Orthorhombic Ba4Mg4AsP3O2 from first principles

This crystal was derived from Ba2Ca2As2O (I4/mmm; itself a constructed crystal) by replacing Ca by Mg, then replacing 75% of the As by P in an ordered pattern.

Method
Structure relaxed by HSE06 in the program VASP. Relaxed separately: r2SCAN (VASP), the machine-learned potential SevenNet-l3i5 and PBEsol (Quantum ESPRESSO).

Computing times, on virtual CPUs of a shared Intel Xeon server
Method | k-points | One run
HSE06 (VASP) | 3×3×3 | not given
PBEsol (Quantum ESPRESSO) | 5×5×5 | 2.2 min on 8 CPUs
r2SCAN (VASP) | 5×5×5 | not given
M06-SX (VASP) | 3×3×3 | not given
SevenNet-l3i5 | n/a | under 1 s on 1 CPU
One run is the wall time to compute the 14-atom cell from scratch, at fixed geometry with those k-points, plus any analysis of its bands, orbitals and charges, which differs between methods. Semilocal runs correct the energies, forces and stresses of HSE06 (VASP) for a coarse k-mesh, and a single run's time leaves them out.

The formation energy's elemental references include orthorhombic P. The HSE06 k-mesh is coarse, which can put its gap about 0.05 eV off.

Structure
The crystal is orthorhombic, Amm2 (No. 38), with a = 6.151 Å, b = 6.151 Å, c = 16.734 Å. Its sites are O 2a (0, 0, 0.9996), 2b (1/2, 0, 0.4993); Mg 8f (0.252, 0.252, 0.4993); P 2a (0, 0, 0.3897), 2b (1/2, 0, 0.8893), 2b (1/2, 0, 0.1102); As 2a (0, 0, 0.6128); Ba 2a (0, 0, 0.1623), 2b (1/2, 0, 0.6623), 2b (1/2, 0, 0.3383), 2a (0, 0, 0.8388). Mg has 1 As at 2.90, 2 O at 2.17 and 3 P at 2.84 to 2.86 Å.

Properties
Property | Method and value
Band gap (eV) | HSE06 gives 1.00, r2SCAN gives 0.70, PBEsol gives 0.26
Formation energy (eV/atom) | HSE06 gives −1.522, r2SCAN gives −1.615, SevenNet-l3i5 gives −1.378, PBEsol gives −1.452
Volume per atom (Å³) | HSE06 gives 22.61, r2SCAN gives 22.68, SevenNet-l3i5 gives 23.54, PBEsol gives 22.22
Harmonic-mean electron mass (m_e) | r2SCAN gives 0.244

In HSE06 the valence edge is mainly P p and As p. GAM in the program VASP disagrees on the formation energy, giving −0.936 eV/atom.

Stability
At 0 K, SevenNet-l3i5 finds it unstable, with imaginary vibration at the zone centre (down to 56i cm⁻¹).